Relaxed structures from a DFT study of these cases:
- trimethylaluminium adsorbed on a full inhibitor layer of acetic acid (bound by AcOH → C2H3O2* + ½ H2; 7.6 per nm²) on bare Ru(0001)
- the reaction [C2H3O2]* + AlMe3 → Me* + [C2H3O2]AlMe2* (AlMe3 = trimethylaluminium) at a full inhibitor layer of acetic acid (bound by AcOH → C2H3O2* + ½ H2; 7.6 per nm²) on bare Ru(0001)
- the reaction AlMe3 → C3H8Al* + H* (by C-H scission; AlMe3 = trimethylaluminium) at a full inhibitor layer of acetic acid (bound by AcOH → C2H3O2* + ½ H2; 7.6 per nm²) on bare Ru(0001)
- the reaction AlMe3 → AlMe2* + Me* (AlMe3 = trimethylaluminium) at a full inhibitor layer of acetic acid (bound by AcOH → C2H3O2* + ½ H2; 7.6 per nm²) on bare Ru(0001)
- trimethylaluminium adsorbed on a full inhibitor layer of acetic acid (bound by AcOH → C2H3O2* + ½ H2; 7.6 per nm²), less one molecule per cell, on bare Ru(0001)
- the reaction AlMe3 → AlMe2* + Me* (AlMe3 = trimethylaluminium) at a full inhibitor layer of acetic acid (bound by AcOH → C2H3O2* + ½ H2; 7.6 per nm²), less one molecule per cell, on bare Ru(0001)
- the reaction AlMe3 → C3H8Al* + H* (by C-H scission; AlMe3 = trimethylaluminium) at a full inhibitor layer of acetic acid (bound by AcOH → C2H3O2* + ½ H2; 7.6 per nm²), less one molecule per cell, on bare Ru(0001)
- the reaction [C2H3O2]* + AlMe3 → Me* + [C2H3O2]AlMe2* (AlMe3 = trimethylaluminium) at a full inhibitor layer of acetic acid (bound by AcOH → C2H3O2* + ½ H2; 7.6 per nm²), less one molecule per cell, on bare Ru(0001)

They can include metastable forms and reference structures, such as a clean host or a free molecule. Learned potentials proposed many of the starting structures, and made any amorphous part.

A slab (AlC25H42O22Ru100), relaxed in r2SCAN+rVV10 with the first 50 atoms held:
190
Lattice="13.485 0 0 -6.7425 11.6784 0 0 0 27.5" pbc="T T F"
Ru 0 1.557 6
Ru 2.697 1.557 6
Ru 5.394 1.557 6
Ru 8.091 1.557 6
Ru 10.788 1.557 6
Ru -1.349 3.893 6
Ru 1.348 3.893 6
Ru 4.045 3.893 6
Ru 6.742 3.893 6
Ru 9.439 3.893 6
Ru -2.697 6.229 6
Ru 0 6.229 6
Ru 2.697 6.229 6
Ru 5.394 6.229 6
Ru 8.091 6.229 6
Ru -4.046 8.564 6
Ru -1.349 8.564 6
Ru 1.348 8.564 6
Ru 4.045 8.564 6
Ru 6.742 8.564 6
Ru -5.394 10.9 6
Ru -2.697 10.9 6
Ru 0 10.9 6
Ru 2.697 10.9 6
Ru 5.394 10.9 6
Ru 1.348 0.779 8.126
Ru 4.045 0.779 8.126
Ru 6.742 0.779 8.126
Ru 9.439 0.779 8.126
Ru 12.136 0.779 8.126
Ru 0 3.114 8.126
Ru 2.697 3.114 8.126
Ru 5.394 3.114 8.126
Ru 8.091 3.114 8.126
Ru 10.788 3.114 8.126
Ru -1.349 5.45 8.126
Ru 1.348 5.45 8.126
Ru 4.045 5.45 8.126
Ru 6.742 5.45 8.126
Ru 9.439 5.45 8.126
Ru -2.697 7.786 8.126
Ru 0 7.786 8.126
Ru 2.697 7.786 8.126
Ru 5.394 7.786 8.126
Ru 8.091 7.786 8.126
Ru -4.046 10.121 8.126
Ru -1.349 10.121 8.126
Ru 1.348 10.121 8.126
Ru 4.045 10.121 8.126
Ru 6.742 10.121 8.126
Ru 0.003 1.563 10.248
Ru 8.095 1.553 10.245
Ru -1.346 3.898 10.25
Ru 9.44 3.883 10.23
Ru -2.695 6.233 10.248
Ru 4.041 8.564 10.238
Ru 6.75 8.561 10.196
Ru 5.395 10.907 10.246
Ru 2.697 1.56 10.264
Ru 5.393 1.562 10.256
Ru 10.792 1.561 10.254
Ru 1.352 3.899 10.261
Ru 4.045 3.896 10.273
Ru 6.74 3.888 10.253
Ru 0.005 6.233 10.26
Ru 2.704 6.22 10.264
Ru 5.396 6.215 10.252
Ru 8.09 6.235 10.258
Ru -4.051 8.553 10.269
Ru -1.353 8.565 10.262
Ru 1.352 8.566 10.259
Ru -5.394 10.897 10.253
Ru -2.698 10.898 10.255
Ru -0.003 10.896 10.255
Ru 2.698 10.9 10.259
Ru 5.431 7.796 12.231
Ru 1.342 0.738 12.294
Ru 4.061 0.79 12.295
Ru 6.77 0.762 12.281
Ru 9.488 0.795 12.299
Ru 12.138 0.778 12.287
Ru 0.015 3.115 12.284
Ru 2.657 3.123 12.317
Ru 5.378 3.095 12.309
Ru 8.1 3.119 12.276
Ru 10.792 3.161 12.286
Ru -1.366 5.45 12.292
Ru 6.766 5.409 12.317
Ru 1.347 5.482 12.307
Ru 4.087 5.469 12.336
Ru 9.432 5.488 12.254
Ru -2.688 7.803 12.334
Ru 0.028 7.778 12.3
Ru 2.739 7.807 12.29
Ru -4.076 10.137 12.306
Ru -1.368 10.11 12.298
Ru 1.333 10.145 12.304
Ru 4.056 10.092 12.299
Ru 6.736 10.071 12.262
Ru 8.069 7.774 12.403
H 9.124 6.83 13.45
C 6.749 8.499 13.907
H 5.678 8.088 14.062
H 6.663 9.604 14.19
O 6.922 0.636 14.324
O 11.992 0.78 14.341
O 0.146 3.082 14.328
O 8.075 3.207 14.326
O 1.345 0.5 14.364
O 4.169 0.933 14.356
O 9.75 0.858 14.359
O 5.261 2.893 14.378
O 2.388 3.096 14.408
O 10.803 3.423 14.358
O 7.017 5.178 14.387
O -1.559 5.357 14.367
O 4.198 5.533 14.416
O 1.261 5.666 14.373
O 0.17 7.624 14.361
O -2.521 8.017 14.403
O 2.886 7.971 14.354
O 4.01 9.905 14.402
O -1.452 9.985 14.351
O -4.238 10.264 14.382
O 1.257 10.354 14.383
C 10.878 0.869 14.927
C 4.756 1.883 14.941
C 1.248 3.024 14.94
C 7.543 4.17 14.939
C -2.154 4.406 14.943
C 0.696 6.639 14.945
C 0.769 11.38 14.931
C -1.953 8.993 14.954
C 3.371 8.969 14.958
C -4.796 11.239 14.956
C 4.542 5.833 15.567
H 9.12 6.466 15.766
O 5.395 6.72 15.913
Al 6.855 7.81 15.87
H 3.121 4.445 16.329
C 10.923 1.002 16.419
C 4.851 1.799 16.436
C 1.132 2.874 16.431
C 7.598 4.114 16.436
C -2.255 4.465 16.441
C 0.601 6.607 16.441
C 8.602 7.145 16.443
C -1.825 9.003 16.449
C 3.16 8.997 16.44
C 0.873 11.522 16.421
H -4.283 8.058 16.472
C -4.751 11.281 16.452
H 0.334 2.166 16.644
H 2.088 9.08 16.606
H 2.775 0.299 16.746
H 4.932 0.758 16.741
H 7.495 0.888 16.694
H 11.715 1.699 16.684
C 3.879 5.117 16.711
H -2.534 5.473 16.749
H -0.431 6.38 16.706
H -0.765 9.039 16.692
H 5.941 10.152 16.7
H 9.97 1.351 16.808
H 5.704 2.366 16.796
H 7.691 3.08 16.759
H 10.502 3.746 16.803
H 8.477 4.66 16.773
H -2.296 9.902 16.849
H 1.832 11.158 16.772
H -5.699 11.635 16.85
H 11.175 0.038 16.864
H 3.953 2.228 16.879
H 2.057 2.528 16.88
H 0.868 3.837 16.868
H -1.282 4.227 16.872
H 6.732 4.599 16.879
H 1.262 5.854 16.857
H 0.844 7.577 16.863
H -2.276 8.119 16.89
H 3.511 8.066 16.88
H 3.675 9.829 16.905
H -4.526 10.298 16.853
H 0.083 10.942 16.901
C 6.307 9.227 17.157
H 4.629 4.56 17.274
H 3.45 5.848 17.399
H 8.595 6.735 17.459
H 5.517 8.85 17.812
H 7.141 9.495 17.81

A slab (AlC25H42O22Ru100), relaxed in r2SCAN+rVV10 with the first 50 atoms held:
190
Lattice="13.485 0 0 -6.7425 11.6784 0 0 0 27.5" pbc="T T F"
Ru 0 1.557 6
Ru 2.697 1.557 6
Ru 5.394 1.557 6
Ru 8.091 1.557 6
Ru 10.788 1.557 6
Ru -1.349 3.893 6
Ru 1.348 3.893 6
Ru 4.045 3.893 6
Ru 6.742 3.893 6
Ru 9.439 3.893 6
Ru -2.697 6.229 6
Ru 0 6.229 6
Ru 2.697 6.229 6
Ru 5.394 6.229 6
Ru 8.091 6.229 6
Ru -4.046 8.564 6
Ru -1.349 8.564 6
Ru 1.348 8.564 6
Ru 4.045 8.564 6
Ru 6.742 8.564 6
Ru -5.394 10.9 6
Ru -2.697 10.9 6
Ru 0 10.9 6
Ru 2.697 10.9 6
Ru 5.394 10.9 6
Ru 1.348 0.779 8.126
Ru 4.045 0.779 8.126
Ru 6.742 0.779 8.126
Ru 9.439 0.779 8.126
Ru 12.136 0.779 8.126
Ru 0 3.114 8.126
Ru 2.697 3.114 8.126
Ru 5.394 3.114 8.126
Ru 8.091 3.114 8.126
Ru 10.788 3.114 8.126
Ru -1.349 5.45 8.126
Ru 1.348 5.45 8.126
Ru 4.045 5.45 8.126
Ru 6.742 5.45 8.126
Ru 9.439 5.45 8.126
Ru -2.697 7.786 8.126
Ru 0 7.786 8.126
Ru 2.697 7.786 8.126
Ru 5.394 7.786 8.126
Ru 8.091 7.786 8.126
Ru -4.046 10.121 8.126
Ru -1.349 10.121 8.126
Ru 1.348 10.121 8.126
Ru 4.045 10.121 8.126
Ru 6.742 10.121 8.126
Ru 0.003 1.563 10.247
Ru 4.057 3.891 10.246
Ru 2.69 6.224 10.247
Ru 5.392 6.222 10.242
Ru 4.039 8.564 10.236
Ru 6.746 8.565 10.206
Ru -5.392 10.899 10.242
Ru 5.391 10.912 10.236
Ru 2.705 1.551 10.251
Ru 5.401 1.553 10.262
Ru 8.09 1.559 10.264
Ru 10.79 1.56 10.256
Ru -1.345 3.899 10.263
Ru 1.351 3.897 10.25
Ru 6.749 3.894 10.261
Ru 9.439 3.897 10.266
Ru -2.699 6.227 10.282
Ru -0.009 6.226 10.265
Ru 8.093 6.224 10.266
Ru -4.038 8.557 10.263
Ru -1.354 8.558 10.266
Ru 1.344 8.563 10.256
Ru -2.699 10.896 10.258
Ru -0.006 10.897 10.264
Ru 2.691 10.903 10.255
Ru 5.429 7.812 12.24
Ru 6.721 10.084 12.25
Ru 1.351 0.741 12.278
Ru 6.775 0.748 12.305
Ru 4.07 0.785 12.303
Ru 9.485 0.791 12.306
Ru 12.143 0.772 12.288
Ru 0.051 3.107 12.296
Ru 2.694 3.121 12.269
Ru 5.4 3.084 12.299
Ru 8.115 3.139 12.307
Ru 10.814 3.134 12.286
Ru -1.366 5.437 12.325
Ru 1.341 5.479 12.296
Ru 4.056 5.455 12.276
Ru 6.696 5.466 12.319
Ru 9.411 5.468 12.326
Ru -2.716 7.779 12.328
Ru 0.013 7.766 12.302
Ru 2.734 7.801 12.282
Ru 8.06 7.805 12.286
Ru -4.08 10.132 12.307
Ru -1.375 10.078 12.299
Ru 1.332 10.127 12.297
Ru 4.049 10.099 12.281
C 6.688 8.605 13.93
O 1.364 0.548 14.343
O 2.571 3.15 14.321
O 10.993 3.251 14.343
O 4.157 5.474 14.331
H 7.632 8.122 14.287
O 6.95 0.552 14.376
O 12.011 0.706 14.356
O 9.763 0.801 14.374
O 4.212 0.921 14.387
O 5.348 2.861 14.367
O 0.338 3.08 14.364
O 8.199 3.393 14.379
O 6.395 5.524 14.444
O 1.312 5.702 14.359
O 0.135 7.612 14.375
O 2.973 7.942 14.364
H 5.874 8.012 14.387
H 6.65 9.602 14.412
O -1.555 9.827 14.365
O 4.074 9.888 14.371
O -4.284 10.277 14.425
O 1.262 10.252 14.373
O -1.455 5.23 14.452
O -2.744 7.941 14.636
O 9.203 5.382 14.677
C 10.892 0.729 14.937
C 4.816 1.876 14.947
C 1.467 3.113 14.923
C 0.805 6.701 14.935
C 3.588 8.875 14.943
C 0.765 11.256 14.949
C -1.834 4.135 14.955
C 5.24 5.455 14.964
C -4.851 11.269 14.964
C 8.563 4.315 15.108
C -2.148 9.022 15.086
Al -3.743 6.817 15.771
H 7.201 7.161 16.164
H 7.977 8.714 16.318
C 10.891 0.646 16.437
C 4.947 1.844 16.445
H -1.073 2.815 16.369
C 1.537 3.132 16.424
C -1.528 3.799 16.382
C 1.008 6.822 16.417
C 3.832 8.744 16.423
C 0.824 11.298 16.45
C 5.128 5.392 16.463
C 8.107 7.651 16.517
C -4.972 11.328 16.462
C 8.297 4.161 16.575
C -2.15 9.309 16.553
H 6.007 1.846 16.691
H 2.555 2.938 16.745
H 7.473 3.462 16.689
H 4.082 5.283 16.744
H 1.93 6.321 16.705
H 3.687 7.717 16.742
H 1.045 7.873 16.696
H 4.844 9.076 16.658
H -2.056 10.384 16.68
H 3.669 11.395 16.735
H -6.025 11.461 16.719
H 2.309 0.525 16.822
H 8.069 0.536 16.758
H 11.905 0.671 16.829
H 1.242 4.119 16.778
H -0.863 4.519 16.838
H 5.699 4.549 16.84
H 1.352 10.432 16.84
H 4.477 0.958 16.866
H 10.31 1.47 16.852
H 0.864 2.397 16.857
H 4.503 2.737 16.879
H 5.542 6.294 16.916
H 0.175 6.356 16.944
H -4.587 10.437 16.943
H -0.184 11.313 16.857
H 11.048 3.738 16.97
H -1.294 8.812 17.015
H -3.053 8.959 17.044
H 3.134 9.375 16.976
H 9.172 3.731 17.06
H 8.067 5.109 17.059
C -2.729 6.387 17.421
H -1.643 6.383 17.363
H 8.147 7.529 17.608
H -3.026 5.453 17.899
H -3.001 7.168 18.137
